Relaxed structures: Pm-3m Ni3Si(100) on Cmc21 Ca3Ti2O7(100)

5 cells of Ni3Si(100) on 2 of Ca3Ti2O7(100), with [02-1] along [011]; the film is strained by −0.6% and −1.2% in the plane and +0.9% along its normal. The learned potential PET-MAD placed the film on the substrate, for up to three pairs of terminations. DFT then relaxed up to 6 Å on each side of the interface, with the rest of the substrate held and the rest of the film rigid, and the same atoms of each slab alone.

The interface (24 Ca, 60 Ni, 56 O, 20 Si and 16 Ti atoms), relaxed in r2SCAN+rVV10:
176
Lattice="5.3996 5.4357 0 -5.3996 5.4357 0 0 0 44.8" pbc="T T F"
O 1.698 2.784 6.603
O -1.695 5.501 6.603
O 3.705 5.501 6.603
O 1.698 8.219 6.603
Ca -1.449 3.181 6.815
Ca -3.943 5.895 6.814
Ca 1.457 5.895 6.814
Ca -1.449 8.617 6.815
O -0.248 1.801 8.226
O 0.252 4.52 8.227
O -0.248 7.237 8.226
O 0.252 9.956 8.227
Ti 1.35 2.978 8.457
Ti -1.346 5.697 8.459
Ti 4.054 5.697 8.459
Ti 1.35 8.413 8.457
O -2.453 4.013 8.761
O 2.946 4.013 8.761
O -2.944 6.73 8.76
O 2.455 6.73 8.76
Ca -1.359 2.73 10.422
O 0.969 3.008 10.407
Ca -4.036 5.445 10.422
Ca 1.363 5.445 10.422
O -0.968 5.726 10.406
O 4.432 5.726 10.406
Ca -1.359 8.165 10.422
O 0.969 8.444 10.407
O -2.491 4.061 12.031
O 2.909 4.061 12.031
O -2.909 6.779 12.031
O 2.491 6.779 12.031
Ti 1.348 2.946 12.326
Ti -1.348 5.663 12.326
Ti 4.052 5.664 12.326
Ti 1.348 8.381 12.326
O -0.211 1.768 12.563
O 0.211 4.486 12.563
O -0.211 7.203 12.563
O 0.211 9.921 12.563
Ca -1.393 3.125 14.037
Ca -4.006 5.843 14.037
Ca 1.393 5.843 14.037
Ca -1.393 8.561 14.037
O 1.687 2.821 14.232
O -1.687 5.539 14.232
O 3.713 5.539 14.232
O 1.687 8.257 14.232
O -1.013 2.821 16.265
O -4.387 5.539 16.265
O 1.013 5.539 16.265
O -1.013 8.257 16.265
Ca 1.306 3.125 16.459
Ca -1.306 5.843 16.459
Ca 4.093 5.843 16.459
Ca 1.306 8.561 16.459
O -2.489 4.486 17.933
O 2.911 4.486 17.933
O -2.911 7.203 17.933
O 2.489 7.203 17.933
Ti -1.352 2.946 18.171
Ti -4.048 5.664 18.171
Ti 1.352 5.664 18.171
Ti -1.352 8.381 18.171
O -0.209 1.343 18.466
O 0.209 4.061 18.466
O -0.209 6.779 18.466
O 0.209 9.497 18.466
Ca 1.337 2.716 20.083
O -1.744 3.018 20.095
Ca -1.346 5.439 20.076
Ca 4.071 5.426 20.08
O -3.669 5.728 20.093
O 1.746 5.72 20.093
Ca 1.328 8.15 20.085
O -1.734 8.442 20.095
O -0.226 1.336 21.687
O 0.212 4.048 21.704
O -0.216 6.758 21.68
O 0.216 9.482 21.706
Ti -1.342 2.949 22.012
Ti -4.079 5.671 22.024
Ti 1.331 5.664 22.009
Ti -1.332 8.381 22.028
O -2.512 4.464 22.276
O 2.9 4.457 22.275
O -2.899 7.182 22.264
O 2.493 7.188 22.259
Ca 1.33 3.135 23.666
Ca -1.337 5.856 23.656
Ca 4.016 5.89 23.674
Ca 1.363 8.588 23.682
O -0.946 2.797 23.909
O 0.949 5.541 23.897
O -4.493 5.572 23.896
O -0.913 8.194 23.901
Ni -0.623 2.599 25.839
Ni -4.772 5.684 25.806
Ni 0.669 5.731 25.797
Ni -0.594 8.038 25.815
Ni -2.722 6.9 26.136
Ni -1.677 4.724 26.2
Ni 3.743 4.732 26.248
Ni 1.669 3.613 26.292
Ni 2.706 6.883 26.255
Ni 1.666 8.999 26.338
Ni -0.869 0.955 27.721
Si 1.085 2.015 27.747
Si -1.124 6.295 27.716
Ni 0.849 7.312 27.73
Si -2.076 3.043 27.812
Ni -0.011 4.198 27.777
Ni -3.349 5.338 27.814
Si 2.135 5.289 27.816
Ni -2.021 8.429 27.816
Si -0.006 9.596 27.759
Ni 2.705 6.882 29.437
Ni -0.523 2.54 29.541
Ni 1.645 3.612 29.479
Ni -1.641 4.712 29.502
Ni 3.781 4.727 29.48
Ni 1.624 9.026 29.454
Ni -4.862 5.777 29.588
Ni 0.536 5.779 29.561
Ni -2.697 6.882 29.55
Ni -0.528 7.976 29.596
Si 1.083 1.986 31.27
Si -2.156 3.073 31.27
Ni 0.004 4.16 31.27
Ni -3.236 5.247 31.27
Si 2.163 5.247 31.27
Si -1.076 6.335 31.27
Ni 4.323 6.335 31.27
Ni 1.083 7.422 31.27
Ni -2.156 8.509 31.27
Si 0.004 9.596 31.27
Ni -0.536 2.53 33.015
Ni 1.624 3.617 33.015
Ni -1.616 4.704 33.015
Ni 3.783 4.704 33.015
Ni -4.856 5.791 33.015
Ni 0.544 5.791 33.015
Ni -2.696 6.878 33.015
Ni 2.703 6.878 33.015
Ni -0.536 7.965 33.015
Ni 1.623 9.052 33.015
Si 1.086 1.986 34.737
Si -2.154 3.074 34.737
Ni 0.003 4.161 34.75
Ni -3.237 5.248 34.75
Si 2.166 5.248 34.737
Si -1.074 6.335 34.737
Ni 4.323 6.335 34.75
Ni 1.083 7.422 34.75
Ni -2.157 8.509 34.75
Si 0.006 9.597 34.737
Ni -0.536 2.53 36.494
Ni 1.624 3.617 36.495
Ni -1.616 4.704 36.495
Ni 3.784 4.704 36.494
Ni -4.856 5.791 36.495
Ni 0.544 5.791 36.494
Ni -2.696 6.878 36.494
Ni 2.704 6.878 36.495
Ni -0.536 7.965 36.495
Ni 1.624 9.053 36.494
Si 1.086 1.986 38.126
Si -2.154 3.073 38.126
Si 2.166 5.247 38.126
Si -1.074 6.335 38.126
Si 0.006 9.596 38.126
Ni 0.005 4.161 38.263
Ni -3.235 5.248 38.263
Ni 4.324 6.335 38.263
Ni 1.085 7.422 38.263
Ni -2.155 8.509 38.263

The strained slab of Pm-3m Ni3Si(100) alone (60 Ni and 20 Si atoms), relaxed in r2SCAN+rVV10:
80
Lattice="5.3996 5.4357 0 -5.3996 5.4357 0 0 0 25.6" pbc="T T F"
Ni -0.541 2.518 6.724
Ni 1.618 3.605 6.72
Ni -1.622 4.692 6.72
Ni 3.778 4.692 6.724
Ni -4.861 5.779 6.72
Ni 0.538 5.779 6.724
Ni -2.701 6.867 6.724
Ni 2.698 6.867 6.72
Ni -0.542 7.954 6.72
Ni 1.618 9.041 6.724
Si 1.079 1.974 8.354
Si -2.161 3.062 8.354
Ni -0.002 4.149 8.397
Ni -3.241 5.236 8.397
Si 2.159 5.236 8.354
Si -1.081 6.323 8.354
Ni 4.318 6.323 8.397
Ni 1.078 7.41 8.397
Ni -2.162 8.497 8.397
Si -0.001 9.584 8.354
Ni -0.542 2.518 10.123
Ni 1.618 3.605 10.123
Ni -1.621 4.692 10.123
Ni 3.778 4.692 10.123
Ni -4.861 5.779 10.123
Ni 0.538 5.779 10.123
Ni -2.701 6.866 10.123
Ni 2.698 6.866 10.123
Ni -0.542 7.953 10.123
Ni 1.618 9.04 10.123
Si 1.079 1.974 11.864
Si -2.161 3.061 11.864
Ni -0.001 4.148 11.864
Ni -3.241 5.235 11.864
Si 2.159 5.235 11.864
Si -1.081 6.322 11.864
Ni 4.318 6.322 11.864
Ni 1.079 7.409 11.864
Ni -2.161 8.497 11.864
Si -0.001 9.584 11.864
Ni -0.541 2.517 13.609
Ni 1.619 3.604 13.609
Ni -1.621 4.692 13.609
Ni 3.778 4.692 13.609
Ni -4.861 5.779 13.609
Ni 0.539 5.779 13.609
Ni -2.701 6.866 13.609
Ni 2.699 6.866 13.609
Ni -0.541 7.953 13.609
Ni 1.619 9.04 13.609
Si 1.081 1.974 15.332
Si -2.159 3.062 15.332
Ni -0.002 4.149 15.344
Ni -3.241 5.236 15.344
Si 2.161 5.236 15.332
Si -1.079 6.323 15.332
Ni 4.318 6.323 15.344
Ni 1.078 7.41 15.344
Ni -2.162 8.497 15.344
Si 0.001 9.584 15.332
Ni -0.541 2.518 17.088
Ni 1.619 3.605 17.09
Ni -1.621 4.692 17.09
Ni 3.779 4.692 17.088
Ni -4.861 5.779 17.09
Ni 0.539 5.779 17.088
Ni -2.7 6.866 17.088
Ni 2.699 6.866 17.09
Ni -0.541 7.953 17.09
Ni 1.619 9.04 17.088
Si 1.081 1.974 18.72
Si -2.159 3.061 18.72
Si 2.161 5.235 18.72
Si -1.079 6.322 18.72
Si 0.001 9.584 18.72
Ni 0 4.149 18.857
Ni -3.24 5.236 18.857
Ni 4.32 6.323 18.857
Ni 1.08 7.41 18.857
Ni -2.16 8.497 18.857

The interface (24 Ca, 60 Ni, 56 O, 20 Si and 16 Ti atoms), relaxed in r2SCAN+rVV10:
176
Lattice="5.3996 5.4357 0 -5.3996 5.4357 0 0 0 44.8" pbc="T T F"
O 1.698 2.784 6.539
O -1.695 5.501 6.539
O 3.705 5.501 6.539
O 1.698 8.219 6.539
Ca -3.943 5.895 6.75
Ca 1.457 5.895 6.75
Ca -1.449 3.181 6.751
Ca -1.449 8.617 6.751
O -0.248 1.801 8.162
O 0.252 4.52 8.162
O -0.248 7.237 8.162
O 0.252 9.956 8.162
Ti 1.35 2.978 8.393
Ti -1.346 5.697 8.394
Ti 4.054 5.697 8.394
Ti 1.35 8.413 8.393
O -2.453 4.013 8.696
O 2.946 4.013 8.696
O -2.944 6.73 8.695
O 2.455 6.73 8.695
O 0.969 3.008 10.343
O -0.968 5.726 10.342
O 4.432 5.726 10.342
O 0.969 8.444 10.343
Ca -1.359 2.73 10.358
Ca -4.036 5.445 10.357
Ca 1.363 5.445 10.357
Ca -1.359 8.165 10.358
O -2.491 4.061 11.966
O 2.909 4.061 11.966
O -2.909 6.779 11.966
O 2.491 6.779 11.966
Ti 1.348 2.946 12.261
Ti -1.348 5.663 12.261
Ti 4.052 5.664 12.261
Ti 1.348 8.381 12.261
O -0.211 1.768 12.499
O 0.211 4.486 12.499
O -0.211 7.203 12.499
O 0.211 9.921 12.499
Ca -1.393 3.125 13.973
Ca -4.006 5.843 13.973
Ca 1.393 5.843 13.973
Ca -1.393 8.561 13.973
O 1.687 2.821 14.167
O -1.687 5.539 14.167
O 3.713 5.539 14.167
O 1.687 8.257 14.167
O -1.013 2.821 16.2
O -4.387 5.539 16.2
O 1.013 5.539 16.2
O -1.013 8.257 16.2
Ca 1.306 3.125 16.395
Ca -1.306 5.843 16.395
Ca 4.093 5.843 16.395
Ca 1.306 8.561 16.395
O -2.489 4.486 17.869
O 2.911 4.486 17.869
O -2.911 7.203 17.869
O 2.489 7.203 17.869
Ti -1.352 2.946 18.107
Ti -4.048 5.664 18.107
Ti 1.352 5.664 18.107
Ti -1.352 8.381 18.107
O -0.209 1.343 18.401
O 0.209 4.061 18.401
O -0.209 6.779 18.401
O 0.209 9.497 18.401
Ca 1.32 2.735 20.025
O -1.718 2.978 20.04
Ca -1.223 5.39 20.048
Ca 3.997 5.475 20.021
O 1.666 5.761 20.024
Ca 1.357 8.145 20.014
O -1.744 8.458 20.025
O -3.574 5.704 20.053
O -0.158 1.268 21.627
O 0.209 4.048 21.629
O 0.258 9.493 21.644
O -0.22 6.822 21.742
Ti -4 5.617 21.857
Ti -1.358 8.406 21.937
Ti -1.303 2.903 22.033
Ti 1.336 5.669 22.001
O 2.875 4.512 22.088
O -2.885 7.161 22.244
O 2.515 7.172 22.238
O -2.476 4.443 22.317
Ca 1.402 3.168 23.604
Ca 4.114 5.73 23.633
Ca 1.248 8.493 23.636
Ca -1.348 5.926 23.691
O -0.79 2.626 23.801
O 0.931 5.479 23.843
O -1.118 8.61 23.814
O -4.434 5.428 24.056
Ni -0.622 2.462 25.765
Si -4.218 5.312 25.756
Ni -1.495 9.017 25.774
Ni 0.899 5.308 25.903
Ni -2.338 6.505 26.301
Si 2.886 6.494 26.316
Ni 1.899 8.566 26.306
Si 1.812 3.055 26.434
Si -1.491 4.375 26.39
Si -0.147 7.378 26.452
Ni 4.768 5.71 27.17
Ni 2.532 4.769 27.785
Ni 1.272 1.442 27.877
Ni 0.248 3.685 27.881
Ni 0.256 9.116 27.901
Ni -1.832 2.506 27.977
Ni -2.99 4.78 28.01
Ni -0.765 5.837 28.022
Ni 1.39 6.869 28.022
Ni -1.879 8.04 28.057
Ni 4.074 4.32 29.628
Ni -0.243 1.991 29.655
Si 1.891 3.119 29.684
Si -1.328 4.205 29.734
Ni 0.865 5.234 29.68
Si -4.6 5.292 29.716
Ni -2.449 6.387 29.694
Si 2.993 6.383 29.734
Si -0.254 7.491 29.736
Ni 1.904 8.557 29.667
Ni 1.368 1.49 31.427
Ni -1.872 2.577 31.427
Ni 0.288 3.664 31.427
Ni -2.952 4.751 31.427
Ni 2.448 4.751 31.427
Ni -0.792 5.838 31.427
Ni 4.608 5.838 31.427
Ni 1.368 6.926 31.427
Ni -1.872 8.013 31.427
Ni 0.288 9.1 31.427
Ni -0.252 2.033 33.172
Si 1.908 3.121 33.172
Si -1.332 4.208 33.172
Ni 4.068 4.208 33.172
Si -4.572 5.295 33.172
Ni 0.828 5.295 33.172
Ni -2.412 6.382 33.172
Si 2.988 6.382 33.172
Si -0.252 7.469 33.172
Ni 1.908 8.556 33.172
Ni 1.367 1.49 34.903
Ni -1.873 2.577 34.903
Ni 0.287 3.665 34.903
Ni -2.953 4.752 34.903
Ni 2.446 4.751 34.903
Ni -0.793 5.838 34.903
Ni 4.606 5.839 34.903
Ni 1.367 6.926 34.903
Ni -1.873 8.013 34.903
Ni 0.287 9.1 34.903
Ni -0.253 2.035 36.628
Ni 4.066 4.209 36.628
Ni 0.826 5.296 36.628
Ni -2.413 6.383 36.628
Ni 1.906 8.557 36.628
Si 1.909 3.122 36.669
Si -1.331 4.21 36.669
Si -4.571 5.297 36.669
Si 2.988 6.384 36.669
Si -0.251 7.471 36.669
Ni 1.365 1.491 38.293
Ni -1.875 2.578 38.293
Ni 0.287 3.666 38.289
Ni -2.953 4.753 38.289
Ni 2.445 4.753 38.293
Ni -0.795 5.84 38.293
Ni 4.607 5.841 38.289
Ni 1.367 6.928 38.289
Ni -1.873 8.015 38.289
Ni 0.285 9.101 38.293

The strained slab of Pm-3m Ni3Si(100) alone (60 Ni and 20 Si atoms), relaxed in r2SCAN+rVV10:
80
Lattice="5.3996 5.4357 0 -5.3996 5.4357 0 0 0 25.6" pbc="T T F"
Ni -0.232 2.035 6.688
Ni 4.088 4.209 6.688
Ni 0.848 5.296 6.688
Ni -2.392 6.384 6.688
Ni 1.928 8.558 6.688
Si 1.928 3.122 6.88
Si -1.312 4.209 6.88
Si -4.551 5.296 6.88
Si 3.008 6.384 6.88
Si -0.232 7.471 6.88
Ni 1.388 1.491 8.486
Ni -1.852 2.579 8.486
Ni 0.308 3.666 8.489
Ni -2.932 4.753 8.489
Ni 2.468 4.753 8.486
Ni -0.772 5.84 8.486
Ni 4.628 5.84 8.489
Ni 1.388 6.927 8.489
Ni -1.852 8.014 8.489
Ni 0.308 9.101 8.486
Ni -0.232 2.035 10.229
Ni 4.088 4.209 10.229
Ni 0.848 5.296 10.229
Ni -2.392 6.384 10.229
Ni 1.928 8.558 10.229
Si 1.928 3.122 10.287
Si -1.312 4.209 10.287
Si -4.551 5.296 10.287
Si 3.008 6.384 10.287
Si -0.232 7.471 10.287
Ni 1.388 1.491 11.991
Ni -1.852 2.579 11.991
Ni 0.308 3.666 11.991
Ni -2.932 4.753 11.991
Ni 2.468 4.753 11.991
Ni -0.772 5.84 11.991
Ni 4.628 5.84 11.991
Ni 1.388 6.927 11.991
Ni -1.852 8.014 11.991
Ni 0.308 9.101 11.991
Ni -0.232 2.035 13.736
Si 1.928 3.122 13.736
Si -1.312 4.209 13.736
Ni 4.088 4.209 13.736
Si -4.551 5.296 13.736
Ni 0.848 5.296 13.736
Ni -2.392 6.383 13.736
Si 3.008 6.384 13.736
Si -0.232 7.471 13.736
Ni 1.928 8.558 13.736
Ni 1.387 1.491 15.467
Ni -1.853 2.579 15.467
Ni 0.307 3.666 15.467
Ni -2.933 4.753 15.467
Ni 2.467 4.753 15.467
Ni -0.773 5.84 15.467
Ni 4.626 5.84 15.467
Ni 1.387 6.928 15.467
Ni -1.853 8.015 15.467
Ni 0.307 9.101 15.467
Ni -0.233 2.036 17.192
Si 1.929 3.124 17.233
Si -1.311 4.211 17.233
Ni 4.086 4.21 17.192
Si -4.551 5.298 17.233
Ni 0.847 5.298 17.192
Ni -2.393 6.385 17.192
Si 3.008 6.385 17.233
Si -0.231 7.473 17.233
Ni 1.926 8.559 17.192
Ni 1.385 1.493 18.858
Ni -1.854 2.58 18.858
Ni 0.307 3.668 18.854
Ni -2.933 4.755 18.854
Ni 2.465 4.754 18.858
Ni -0.774 5.841 18.858
Ni 4.627 5.842 18.854
Ni 1.387 6.929 18.854
Ni -1.853 8.016 18.854
Ni 0.306 9.103 18.858
